Relaxed structures from a DFT study of AlI4 adsorbed on Al-terminated Al3Ti(110)

They can include metastable forms and reference structures, such as a clean host or a free molecule. Learned potentials proposed many of the starting structures, and made any amorphous part.

A slab (Al67I4Ti18), relaxed in rev-vdW-DF2 with the first 48 atoms held:
89
Lattice="10.842 0 0 -2.7105 12.9145 0 0 0 27.5" pbc="T T F"
Al 1.355 2.152 6
Al 4.066 2.152 6
Al 6.776 2.152 6
Al 9.487 2.152 6
Al -1.355 6.457 6
Al 1.355 6.457 6
Al 4.066 6.457 6
Al 6.776 6.457 6
Al -1.355 10.762 6
Al 1.355 10.762 6
Al 4.066 10.762 6
Al 6.776 10.762 6
Al 0 0 7.355
Ti 2.711 0 7.355
Al 5.421 0 7.355
Ti 8.132 0 7.355
Ti 0 4.305 7.355
Al 2.71 4.305 7.355
Ti 5.421 4.305 7.355
Al 8.132 4.305 7.355
Al 0 8.61 7.355
Ti 2.711 8.61 7.355
Al 5.421 8.61 7.355
Ti 8.131 8.61 7.355
Al 1.355 2.152 8.71
Al 4.066 2.152 8.71
Al 6.776 2.152 8.71
Al 9.487 2.152 8.71
Al -1.355 6.457 8.71
Al 1.355 6.457 8.71
Al 4.066 6.457 8.71
Al 6.776 6.457 8.71
Al -1.355 10.762 8.71
Al 1.355 10.762 8.71
Al 4.066 10.762 8.71
Al 6.776 10.762 8.71
Ti 0 0 10.066
Al 2.711 0 10.066
Ti 5.421 0 10.066
Al 8.132 0 10.066
Al 0 4.305 10.066
Ti 2.71 4.305 10.066
Al 5.421 4.305 10.066
Ti 8.132 4.305 10.066
Ti 0 8.61 10.066
Al 2.711 8.61 10.066
Ti 5.421 8.61 10.066
Al 8.131 8.61 10.066
Al 1.353 2.151 11.395
Al 4.066 2.154 11.413
Al 6.778 2.152 11.387
Al 9.489 2.151 11.407
Al -1.353 6.461 11.396
Al 1.351 6.458 11.379
Al 4.064 6.451 11.406
Al 6.779 6.452 11.408
Al -1.358 10.765 11.413
Al 1.355 10.765 11.414
Al 4.065 10.761 11.416
Al 6.775 10.76 11.414
Ti 5.426 4.303 12.743
Ti 2.707 0.016 12.787
Ti 8.13 0.004 12.782
Ti 0.001 4.307 12.767
Ti 2.705 8.6 12.772
Ti 8.13 8.599 12.787
Al 8.134 4.317 12.93
Al 5.415 0.026 13.004
Al 2.719 4.308 12.976
Al -0.004 8.63 12.959
Al 5.417 8.583 13.02
Al 8.128 12.909 12.965
Al 1.344 2.15 14.04
Al 6.792 2.184 14.029
Al -1.349 6.461 14.04
Al 1.334 6.467 14.015
Al 9.488 2.16 14.063
Al 4.067 6.437 14.134
Al 6.784 6.401 14.114
Al -1.357 10.765 14.072
Al 1.356 10.766 14.07
Al 4.058 10.756 14.07
Al 6.773 10.761 14.07
Al 4.079 2.194 14.151
I 7.36 5.086 16.986
I 3.493 6.458 16.99
I 4.098 2.276 17.08
Al 5.029 4.57 17.946
I 4.954 4.542 20.439

A slab (Al67I4Ti18), relaxed in rev-vdW-DF2 with the first 48 atoms held:
89
Lattice="10.842 0 0 -2.7105 12.9145 0 0 0 27.5" pbc="T T F"
Al 1.355 2.152 6
Al 4.066 2.152 6
Al 6.776 2.152 6
Al 9.487 2.152 6
Al -1.355 6.457 6
Al 1.355 6.457 6
Al 4.066 6.457 6
Al 6.776 6.457 6
Al -1.355 10.762 6
Al 1.355 10.762 6
Al 4.066 10.762 6
Al 6.776 10.762 6
Al 0 0 7.355
Ti 2.711 0 7.355
Al 5.421 0 7.355
Ti 8.132 0 7.355
Ti 0 4.305 7.355
Al 2.71 4.305 7.355
Ti 5.421 4.305 7.355
Al 8.132 4.305 7.355
Al 0 8.61 7.355
Ti 2.711 8.61 7.355
Al 5.421 8.61 7.355
Ti 8.131 8.61 7.355
Al 1.355 2.152 8.71
Al 4.066 2.152 8.71
Al 6.776 2.152 8.71
Al 9.487 2.152 8.71
Al -1.355 6.457 8.71
Al 1.355 6.457 8.71
Al 4.066 6.457 8.71
Al 6.776 6.457 8.71
Al -1.355 10.762 8.71
Al 1.355 10.762 8.71
Al 4.066 10.762 8.71
Al 6.776 10.762 8.71
Ti 0 0 10.066
Al 2.711 0 10.066
Ti 5.421 0 10.066
Al 8.132 0 10.066
Al 0 4.305 10.066
Ti 2.71 4.305 10.066
Al 5.421 4.305 10.066
Ti 8.132 4.305 10.066
Ti 0 8.61 10.066
Al 2.711 8.61 10.066
Ti 5.421 8.61 10.066
Al 8.131 8.61 10.066
Al 1.355 2.156 11.414
Al 4.065 2.151 11.416
Al 6.774 2.15 11.414
Al 9.484 2.156 11.413
Al 1.356 6.459 11.413
Al 4.068 6.456 11.387
Al 6.778 6.456 11.407
Al 9.484 6.456 11.394
Al -1.359 10.763 11.379
Al 1.353 10.756 11.406
Al 4.068 10.758 11.407
Al 6.779 10.766 11.396
Ti 2.716 8.608 12.743
Ti -0.003 4.321 12.787
Ti 5.42 4.309 12.782
Ti 8.132 8.612 12.767
Ti -0.006 12.905 12.772
Ti 5.42 12.904 12.787
Al 5.423 8.621 12.929
Al -0.004 0.02 12.96
Al 2.705 4.331 13.004
Al 8.128 4.299 12.964
Al 0.009 8.613 12.976
Al 2.706 12.889 13.019
Al 4.081 6.489 14.03
Al 9.475 6.455 14.039
Al -1.376 10.772 14.016
Al 6.782 10.765 14.041
Al 4.058 2.147 14.07
Al 1.356 2.156 14.07
Al 6.773 2.152 14.07
Al 9.485 2.156 14.071
Al 6.777 6.465 14.063
Al 1.358 10.742 14.135
Al 4.075 10.706 14.11
Al 1.369 6.499 14.152
I 4.656 9.368 16.993
I 0.793 10.769 16.988
I 1.372 6.587 17.079
Al 2.321 8.873 17.947
I 2.233 8.85 20.44

A slab (Al67I4Ti18), relaxed in rev-vdW-DF2 with the first 48 atoms held:
89
Lattice="10.842 0 0 -2.7105 12.9145 0 0 0 27.5" pbc="T T F"
Al 1.355 2.152 6
Al 4.066 2.152 6
Al 6.776 2.152 6
Al 9.487 2.152 6
Al -1.355 6.457 6
Al 1.355 6.457 6
Al 4.066 6.457 6
Al 6.776 6.457 6
Al -1.355 10.762 6
Al 1.355 10.762 6
Al 4.066 10.762 6
Al 6.776 10.762 6
Al 0 0 7.355
Ti 2.711 0 7.355
Al 5.421 0 7.355
Ti 8.132 0 7.355
Ti 0 4.305 7.355
Al 2.71 4.305 7.355
Ti 5.421 4.305 7.355
Al 8.132 4.305 7.355
Al 0 8.61 7.355
Ti 2.711 8.61 7.355
Al 5.421 8.61 7.355
Ti 8.131 8.61 7.355
Al 1.355 2.152 8.71
Al 4.066 2.152 8.71
Al 6.776 2.152 8.71
Al 9.487 2.152 8.71
Al -1.355 6.457 8.71
Al 1.355 6.457 8.71
Al 4.066 6.457 8.71
Al 6.776 6.457 8.71
Al -1.355 10.762 8.71
Al 1.355 10.762 8.71
Al 4.066 10.762 8.71
Al 6.776 10.762 8.71
Ti 0 0 10.066
Al 2.711 0 10.066
Ti 5.421 0 10.066
Al 8.132 0 10.066
Al 0 4.305 10.066
Ti 2.71 4.305 10.066
Al 5.421 4.305 10.066
Ti 8.132 4.305 10.066
Ti 0 8.61 10.066
Al 2.711 8.61 10.066
Ti 5.421 8.61 10.066
Al 8.131 8.61 10.066
Al 1.353 2.152 11.388
Al 4.066 2.155 11.413
Al 6.779 2.152 11.392
Al 9.489 2.151 11.405
Al -1.353 6.46 11.403
Al 1.352 6.458 11.385
Al 4.065 6.453 11.412
Al 6.779 6.456 11.396
Al -1.358 10.764 11.413
Al 1.355 10.764 11.414
Al 4.064 10.761 11.416
Al 6.773 10.759 11.413
Ti 5.43 4.305 12.745
Ti 2.706 0.015 12.782
Ti 8.13 0.004 12.784
Ti 0.001 4.305 12.769
Ti 2.705 8.598 12.778
Ti 8.13 8.602 12.786
Al 8.136 4.307 12.928
Al 5.415 0.024 13.006
Al 2.722 4.306 12.979
Al -0.005 8.623 12.964
Al 5.415 8.585 13.006
Al 8.127 12.906 12.963
Al 1.341 2.147 14.029
Al 6.791 2.189 14.045
Al 1.338 6.465 14.025
Al 9.488 2.159 14.06
Al 6.79 6.414 14.062
Al -1.353 6.452 14.056
Al -1.355 10.767 14.071
Al 1.354 10.765 14.07
Al 4.059 10.755 14.071
Al 6.772 10.762 14.069
Al 4.079 2.185 14.156
Al 4.076 6.429 14.151
I 3.852 2.208 17.039
I 3.723 6.432 17.018
I 7.423 4.469 17.051
Al 5.045 4.364 17.96
I 4.838 4.351 20.446

A slab (Al67I4Ti18), relaxed in rev-vdW-DF2 with the first 48 atoms held:
89
Lattice="10.842 0 0 -2.7105 12.9145 0 0 0 27.5" pbc="T T F"
Al 1.355 2.152 6
Al 4.066 2.152 6
Al 6.776 2.152 6
Al 9.487 2.152 6
Al -1.355 6.457 6
Al 1.355 6.457 6
Al 4.066 6.457 6
Al 6.776 6.457 6
Al -1.355 10.762 6
Al 1.355 10.762 6
Al 4.066 10.762 6
Al 6.776 10.762 6
Al 0 0 7.355
Ti 2.711 0 7.355
Al 5.421 0 7.355
Ti 8.132 0 7.355
Ti 0 4.305 7.355
Al 2.71 4.305 7.355
Ti 5.421 4.305 7.355
Al 8.132 4.305 7.355
Al 0 8.61 7.355
Ti 2.711 8.61 7.355
Al 5.421 8.61 7.355
Ti 8.131 8.61 7.355
Al 1.355 2.152 8.71
Al 4.066 2.152 8.71
Al 6.776 2.152 8.71
Al 9.487 2.152 8.71
Al -1.355 6.457 8.71
Al 1.355 6.457 8.71
Al 4.066 6.457 8.71
Al 6.776 6.457 8.71
Al -1.355 10.762 8.71
Al 1.355 10.762 8.71
Al 4.066 10.762 8.71
Al 6.776 10.762 8.71
Ti 0 0 10.066
Al 2.711 0 10.066
Ti 5.421 0 10.066
Al 8.132 0 10.066
Al 0 4.305 10.066
Ti 2.71 4.305 10.066
Al 5.421 4.305 10.066
Ti 8.132 4.305 10.066
Ti 0 8.61 10.066
Al 2.711 8.61 10.066
Ti 5.421 8.61 10.066
Al 8.131 8.61 10.066
Al 1.353 2.153 11.387
Al 4.065 2.151 11.413
Al 6.778 2.154 11.394
Al 9.484 2.154 11.407
Al -1.353 6.459 11.414
Al 1.356 6.459 11.416
Al 4.066 6.454 11.414
Al 6.779 6.454 11.413
Al -1.358 10.767 11.407
Al 1.357 10.768 11.406
Al 4.07 10.762 11.38
Al 6.774 10.759 11.396
Ti 2.705 0.002 12.743
Ti 0.001 4.301 12.782
Ti 5.424 4.289 12.787
Ti 2.716 8.62 12.772
Ti 8.133 8.62 12.787
Ti 5.421 12.913 12.767
Al 8.129 12.903 12.929
Al 2.716 4.279 13.004
Al 8.135 4.311 12.964
Al 0.004 8.636 13.019
Al 5.425 8.59 12.96
Al 2.702 12.912 12.976
Al 1.34 2.121 14.03
Al 6.788 2.155 14.039
Al 4.087 10.753 14.016
Al 6.77 10.759 14.041
Al 9.486 2.145 14.063
Al -1.352 6.458 14.07
Al 1.363 6.463 14.07
Al 4.066 6.454 14.07
Al 6.778 6.454 14.071
Al -1.364 10.818 14.11
Al 1.353 10.783 14.135
Al 4.052 2.111 14.151
I 1.914 10.752 16.99
I -1.942 12.166 16.992
I 4.055 2.023 17.079
Al 0.393 12.654 17.948
I 0.482 12.678 20.441

A slab (Al67I4Ti18), relaxed in rev-vdW-DF2 with the first 48 atoms held:
89
Lattice="10.842 0 0 -2.7105 12.9145 0 0 0 27.5" pbc="T T F"
Al 1.355 2.152 6
Al 4.066 2.152 6
Al 6.776 2.152 6
Al 9.487 2.152 6
Al -1.355 6.457 6
Al 1.355 6.457 6
Al 4.066 6.457 6
Al 6.776 6.457 6
Al -1.355 10.762 6
Al 1.355 10.762 6
Al 4.066 10.762 6
Al 6.776 10.762 6
Al 0 0 7.355
Ti 2.711 0 7.355
Al 5.421 0 7.355
Ti 8.132 0 7.355
Ti 0 4.305 7.355
Al 2.71 4.305 7.355
Ti 5.421 4.305 7.355
Al 8.132 4.305 7.355
Al 0 8.61 7.355
Ti 2.711 8.61 7.355
Al 5.421 8.61 7.355
Ti 8.131 8.61 7.355
Al 1.355 2.152 8.71
Al 4.066 2.152 8.71
Al 6.776 2.152 8.71
Al 9.487 2.152 8.71
Al -1.355 6.457 8.71
Al 1.355 6.457 8.71
Al 4.066 6.457 8.71
Al 6.776 6.457 8.71
Al -1.355 10.762 8.71
Al 1.355 10.762 8.71
Al 4.066 10.762 8.71
Al 6.776 10.762 8.71
Ti 0 0 10.066
Al 2.711 0 10.066
Ti 5.421 0 10.066
Al 8.132 0 10.066
Al 0 4.305 10.066
Ti 2.71 4.305 10.066
Al 5.421 4.305 10.066
Ti 8.132 4.305 10.066
Ti 0 8.61 10.066
Al 2.711 8.61 10.066
Ti 5.421 8.61 10.066
Al 8.131 8.61 10.066
Al 6.772 2.149 11.413
Al 1.355 2.154 11.415
Al 4.065 2.151 11.418
Al 9.486 2.152 11.411
Al 1.354 6.463 11.406
Al 4.068 6.461 11.407
Al 6.779 6.454 11.396
Al 9.483 6.457 11.38
Al -1.358 10.763 11.394
Al 1.356 10.761 11.412
Al 4.068 10.763 11.388
Al 6.778 10.763 11.408
Ti 2.716 8.612 12.743
Ti -0.005 4.317 12.773
Ti 5.42 4.313 12.786
Ti 8.132 8.607 12.767
Ti -0.003 12.901 12.786
Ti 5.42 12.909 12.784
Al 5.424 8.599 12.93
Al 10.838 0.006 12.968
Al 2.707 4.328 13.022
Al 8.127 4.287 12.956
Al 0.009 8.606 12.975
Al 2.704 12.889 13.001
Al 9.466 6.449 14.016
Al 6.781 6.455 14.041
Al 4.082 10.729 14.031
Al -1.367 10.766 14.04
Al 4.061 2.146 14.073
Al 1.353 2.153 14.07
Al 6.77 2.154 14.069
Al 9.489 2.157 14.07
Al 1.359 6.477 14.137
Al 4.075 6.512 14.108
Al 1.368 10.722 14.148
Al 6.778 10.753 14.063
I 0.796 6.455 16.993
I 4.654 7.864 16.989
I 1.369 10.64 17.078
Al 2.32 8.356 17.947
I 2.239 8.384 20.44

A slab (Al67I4Ti18), relaxed in rev-vdW-DF2 with the first 48 atoms held:
89
Lattice="10.842 0 0 -2.7105 12.9145 0 0 0 27.5" pbc="T T F"
Al 1.355 2.152 6
Al 4.066 2.152 6
Al 6.776 2.152 6
Al 9.487 2.152 6
Al -1.355 6.457 6
Al 1.355 6.457 6
Al 4.066 6.457 6
Al 6.776 6.457 6
Al -1.355 10.762 6
Al 1.355 10.762 6
Al 4.066 10.762 6
Al 6.776 10.762 6
Al 0 0 7.355
Ti 2.711 0 7.355
Al 5.421 0 7.355
Ti 8.132 0 7.355
Ti 0 4.305 7.355
Al 2.71 4.305 7.355
Ti 5.421 4.305 7.355
Al 8.132 4.305 7.355
Al 0 8.61 7.355
Ti 2.711 8.61 7.355
Al 5.421 8.61 7.355
Ti 8.131 8.61 7.355
Al 1.355 2.152 8.71
Al 4.066 2.152 8.71
Al 6.776 2.152 8.71
Al 9.487 2.152 8.71
Al -1.355 6.457 8.71
Al 1.355 6.457 8.71
Al 4.066 6.457 8.71
Al 6.776 6.457 8.71
Al -1.355 10.762 8.71
Al 1.355 10.762 8.71
Al 4.066 10.762 8.71
Al 6.776 10.762 8.71
Ti 0 0 10.066
Al 2.711 0 10.066
Ti 5.421 0 10.066
Al 8.132 0 10.066
Al 0 4.305 10.066
Ti 2.71 4.305 10.066
Al 5.421 4.305 10.066
Ti 8.132 4.305 10.066
Ti 0 8.61 10.066
Al 2.711 8.61 10.066
Ti 5.421 8.61 10.066
Al 8.131 8.61 10.066
Al 1.365 2.164 11.427
Al 4.055 2.164 11.428
Al 6.773 2.151 11.416
Al 9.49 2.152 11.413
Al 1.355 6.457 11.389
Al 4.067 6.456 11.399
Al 6.776 6.457 11.411
Al 9.485 6.458 11.399
Al -1.345 10.751 11.428
Al 1.345 10.751 11.427
Al 4.062 10.762 11.413
Al 6.779 10.764 11.415
Ti 8.132 0 12.775
Ti -0.014 4.319 12.764
Ti 5.436 4.306 12.762
Ti 2.724 8.596 12.764
Ti 8.116 8.609 12.762
Ti 2.711 0.001 12.852
Al 2.71 4.293 12.875
Al 0 8.622 12.875
Al 5.428 0.002 12.98
Al 8.133 4.307 12.979
Al 5.419 8.608 12.979
Al 8.125 12.913 12.98
Al 1.355 6.458 14.045
Al 6.795 2.143 14.084
Al 9.471 2.144 14.082
Al 4.062 6.437 14.053
Al -1.352 6.478 14.053
Al 6.776 6.457 14.065
Al 4.081 10.77 14.082
Al 6.758 10.772 14.084
Al 1.314 2.21 14.167
Al 4.109 2.21 14.169
Al -1.398 10.706 14.17
Al 1.397 10.705 14.166
Al 2.71 0.001 15.528
I 2.712 3.313 16.427
I -0.003 9.603 16.427
I 0.558 0.003 17.04
I 2.152 12.912 17.041
